Relaxed structures from a DFT study of RuO3 adsorbed on Ru(10-11)

They can include metastable forms and reference structures, such as a clean host or a free molecule. Learned potentials proposed many of the starting structures, and made any amorphous part.

A slab (O3Ru57), relaxed in rev-vdW-DF2 with the first 28 atoms held:
60
Lattice="9.7555 0 0 -4.8777 9.4871 0 0 0 22.5" pbc="T T F"
Ru 3.493 0 6
Ru 8.371 1.355 6
Ru 3.493 2.711 6
Ru -1.385 4.066 6
Ru 3.493 5.421 6
Ru -1.385 6.777 6
Ru 3.493 8.132 6
Ru 0.866 0 6.343
Ru 5.743 1.355 6.343
Ru 0.866 2.711 6.343
Ru 5.744 4.066 6.343
Ru 0.866 5.421 6.343
Ru 5.744 6.777 6.343
Ru 0.866 8.132 6.343
Ru 7.241 0 8.058
Ru 2.363 1.355 8.058
Ru 7.241 2.711 8.058
Ru 2.363 4.066 8.058
Ru -2.515 5.421 8.058
Ru 2.363 6.777 8.058
Ru -2.515 8.132 8.058
Ru 4.614 0 8.401
Ru -0.264 1.355 8.401
Ru 4.614 2.711 8.401
Ru -0.264 4.066 8.401
Ru 4.614 5.421 8.401
Ru -0.264 6.777 8.401
Ru 4.614 8.132 8.401
Ru 1.253 2.702 10.114
Ru 6.108 4.083 10.129
Ru 6.091 6.766 10.116
Ru 1.221 8.129 10.149
Ru -3.664 9.483 10.137
Ru 6.085 1.375 10.15
Ru 1.246 5.431 10.176
Ru 8.338 0.008 10.484
Ru 3.469 1.357 10.481
Ru 8.35 2.719 10.473
Ru 3.49 4.074 10.493
Ru -1.411 5.431 10.491
Ru 3.466 6.776 10.487
Ru -1.413 8.142 10.479
Ru 5.01 0.025 12.128
Ru 0.125 1.364 12.116
Ru 5.063 2.755 12.145
Ru 0.139 3.978 12.08
Ru 5.067 5.421 12.146
Ru 5.016 8.127 12.142
Ru 0.116 6.86 12.218
Ru 2.328 0.021 12.405
Ru 7.224 1.336 12.418
Ru 2.376 2.66 12.412
Ru 2.366 8.18 12.419
Ru -2.575 6.838 12.541
Ru 2.397 5.4 12.561
Ru 7.276 4.057 12.727
O -1.119 6.865 13.904
Ru -0.336 5.119 14.178
O 1.534 5.231 14.296
O -1.933 4.123 14.52

A slab (O3Ru57), relaxed in rev-vdW-DF2 with the first 28 atoms held:
60
Lattice="9.7555 0 0 -4.8777 9.4871 0 0 0 22.5" pbc="T T F"
Ru 3.493 0 6
Ru 8.371 1.355 6
Ru 3.493 2.711 6
Ru -1.385 4.066 6
Ru 3.493 5.421 6
Ru -1.385 6.777 6
Ru 3.493 8.132 6
Ru 0.866 0 6.343
Ru 5.743 1.355 6.343
Ru 0.866 2.711 6.343
Ru 5.744 4.066 6.343
Ru 0.866 5.421 6.343
Ru 5.744 6.777 6.343
Ru 0.866 8.132 6.343
Ru 7.241 0 8.058
Ru 2.363 1.355 8.058
Ru 7.241 2.711 8.058
Ru 2.363 4.066 8.058
Ru -2.515 5.421 8.058
Ru 2.363 6.777 8.058
Ru -2.515 8.132 8.058
Ru 4.614 0 8.401
Ru -0.264 1.355 8.401
Ru 4.614 2.711 8.401
Ru -0.264 4.066 8.401
Ru 4.614 5.421 8.401
Ru -0.264 6.777 8.401
Ru 4.614 8.132 8.401
Ru 1.204 0.001 10.15
Ru 6.091 1.379 10.138
Ru 1.229 2.729 10.149
Ru 1.23 5.422 10.142
Ru 1.23 8.149 10.123
Ru 6.11 4.076 10.152
Ru 6.112 6.782 10.161
Ru 8.334 0.001 10.49
Ru 3.455 1.362 10.481
Ru 8.343 2.699 10.469
Ru 3.481 4.069 10.488
Ru -1.395 5.429 10.483
Ru 3.47 6.773 10.491
Ru -1.397 8.152 10.451
Ru 4.992 0.029 12.111
Ru 0.15 1.325 12.122
Ru 4.996 2.713 12.14
Ru 4.951 5.413 12.15
Ru 4.983 8.13 12.138
Ru 0.082 3.945 12.217
Ru 0.137 6.901 12.188
Ru 7.194 1.361 12.408
Ru 2.368 2.678 12.434
Ru 2.367 8.212 12.422
Ru -2.542 9.461 12.41
Ru 2.309 5.438 12.494
Ru -2.556 6.829 12.545
Ru 7.211 4.053 12.606
O -0.99 3.546 13.884
O 1.018 6.148 13.905
Ru -0.892 5.557 13.962
O 6.851 5.495 14.064

A slab (O3Ru57), relaxed in rev-vdW-DF2 with the first 28 atoms held:
60
Lattice="9.7555 0 0 -4.8777 9.4871 0 0 0 22.5" pbc="T T F"
Ru 3.493 0 6
Ru 8.371 1.355 6
Ru 3.493 2.711 6
Ru -1.385 4.066 6
Ru 3.493 5.421 6
Ru -1.385 6.777 6
Ru 3.493 8.132 6
Ru 0.866 0 6.343
Ru 5.743 1.355 6.343
Ru 0.866 2.711 6.343
Ru 5.744 4.066 6.343
Ru 0.866 5.421 6.343
Ru 5.744 6.777 6.343
Ru 0.866 8.132 6.343
Ru 7.241 0 8.058
Ru 2.363 1.355 8.058
Ru 7.241 2.711 8.058
Ru 2.363 4.066 8.058
Ru -2.515 5.421 8.058
Ru 2.363 6.777 8.058
Ru -2.515 8.132 8.058
Ru 4.614 0 8.401
Ru -0.264 1.355 8.401
Ru 4.614 2.711 8.401
Ru -0.264 4.066 8.401
Ru 4.614 5.421 8.401
Ru -0.264 6.777 8.401
Ru 4.614 8.132 8.401
Ru 1.217 0.002 10.15
Ru 6.086 1.363 10.139
Ru 6.111 4.089 10.13
Ru 1.229 5.436 10.138
Ru 6.112 6.77 10.147
Ru 1.224 8.136 10.146
Ru 1.248 2.713 10.166
Ru 8.334 2.692 10.44
Ru 3.474 1.354 10.481
Ru 3.479 4.065 10.467
Ru -1.399 5.439 10.489
Ru 3.461 6.775 10.489
Ru -1.411 8.138 10.489
Ru 3.47 9.481 10.476
Ru 5.006 0.031 12.12
Ru 0.143 1.334 12.107
Ru 5.023 2.723 12.138
Ru 0.087 3.946 12.098
Ru 5.051 5.422 12.148
Ru 5.038 8.124 12.146
Ru 0.19 6.91 12.25
Ru 2.334 0.037 12.424
Ru 7.217 1.338 12.406
Ru 2.4 8.191 12.424
Ru 2.378 5.442 12.517
Ru 2.365 2.717 12.552
Ru 7.188 4.031 12.551
Ru -2.548 6.781 12.55
O -1.002 3.896 13.811
O -1.041 6.682 13.856
O 2.132 4.124 14.036
Ru 0.43 5.303 14.093

A slab (O3Ru57), relaxed in rev-vdW-DF2 with the first 28 atoms held:
60
Lattice="9.7555 0 0 -4.8777 9.4871 0 0 0 22.5" pbc="T T F"
Ru 3.493 0 6
Ru 8.371 1.355 6
Ru 3.493 2.711 6
Ru -1.385 4.066 6
Ru 3.493 5.421 6
Ru -1.385 6.777 6
Ru 3.493 8.132 6
Ru 0.866 0 6.343
Ru 5.743 1.355 6.343
Ru 0.866 2.711 6.343
Ru 5.744 4.066 6.343
Ru 0.866 5.421 6.343
Ru 5.744 6.777 6.343
Ru 0.866 8.132 6.343
Ru 7.241 0 8.058
Ru 2.363 1.355 8.058
Ru 7.241 2.711 8.058
Ru 2.363 4.066 8.058
Ru -2.515 5.421 8.058
Ru 2.363 6.777 8.058
Ru -2.515 8.132 8.058
Ru 4.614 0 8.401
Ru -0.264 1.355 8.401
Ru 4.614 2.711 8.401
Ru -0.264 4.066 8.401
Ru 4.614 5.421 8.401
Ru -0.264 6.777 8.401
Ru 4.614 8.132 8.401
Ru 6.084 1.365 10.142
Ru 1.225 2.712 10.133
Ru 1.24 5.433 10.143
Ru 6.109 6.774 10.145
Ru 1.23 8.126 10.14
Ru -3.668 9.483 10.142
Ru 6.098 4.075 10.153
Ru 8.336 0.007 10.482
Ru 3.462 1.363 10.478
Ru 8.348 2.733 10.48
Ru 3.475 4.075 10.484
Ru -1.407 5.412 10.506
Ru 3.484 6.79 10.484
Ru -1.415 8.146 10.466
Ru 5.013 0.032 12.115
Ru 0.109 1.361 12.125
Ru 4.978 2.708 12.13
Ru 5.015 5.442 12.143
Ru 5.029 8.12 12.144
Ru 0.202 4.041 12.182
Ru 0.115 6.861 12.184
Ru 2.321 0.035 12.407
Ru 7.205 1.343 12.402
Ru 2.383 2.652 12.419
Ru 2.374 8.177 12.425
Ru 2.371 5.445 12.511
Ru 7.195 3.966 12.558
Ru -2.498 6.875 12.591
O 0.983 4.774 13.905
O -0.911 7.177 13.896
Ru -0.992 5.247 14.075
O 7.383 4.127 14.516

A slab (O3Ru57), relaxed in rev-vdW-DF2 with the first 28 atoms held:
60
Lattice="9.7555 0 0 -4.8777 9.4871 0 0 0 22.5" pbc="T T F"
Ru 3.493 0 6
Ru 8.371 1.355 6
Ru 3.493 2.711 6
Ru -1.385 4.066 6
Ru 3.493 5.421 6
Ru -1.385 6.777 6
Ru 3.493 8.132 6
Ru 0.866 0 6.343
Ru 5.743 1.355 6.343
Ru 0.866 2.711 6.343
Ru 5.744 4.066 6.343
Ru 0.866 5.421 6.343
Ru 5.744 6.777 6.343
Ru 0.866 8.132 6.343
Ru 7.241 0 8.058
Ru 2.363 1.355 8.058
Ru 7.241 2.711 8.058
Ru 2.363 4.066 8.058
Ru -2.515 5.421 8.058
Ru 2.363 6.777 8.058
Ru -2.515 8.132 8.058
Ru 4.614 0 8.401
Ru -0.264 1.355 8.401
Ru 4.614 2.711 8.401
Ru -0.264 4.066 8.401
Ru 4.614 5.421 8.401
Ru -0.264 6.777 8.401
Ru 4.614 8.132 8.401
Ru 1.232 0.012 10.147
Ru 6.119 1.354 10.145
Ru 6.1 4.078 10.133
Ru 1.205 5.424 10.14
Ru 6.092 6.793 10.14
Ru 1.233 8.153 10.14
Ru 1.223 2.714 10.157
Ru 8.364 -0.001 10.482
Ru 3.473 1.371 10.507
Ru 8.353 2.714 10.485
Ru 3.468 4.054 10.475
Ru -1.414 5.422 10.478
Ru 3.463 6.784 10.48
Ru -1.412 8.131 10.467
Ru 0.135 1.34 12.142
Ru 0.098 4.082 12.137
Ru 4.984 5.426 12.122
Ru 0.135 6.758 12.111
Ru 5.03 8.155 12.143
Ru 5.075 2.753 12.181
Ru 0.115 9.407 12.192
Ru 7.258 4.141 12.419
Ru 2.327 5.448 12.399
Ru -2.556 6.751 12.406
Ru 2.377 8.1 12.426
Ru 7.243 1.349 12.509
Ru 2.323 2.831 12.549
Ru -2.501 9.406 12.589
O 5.855 2.023 13.904
O -0.909 9.107 13.9
Ru 3.877 1.549 14.069
O 2.481 2.648 14.513
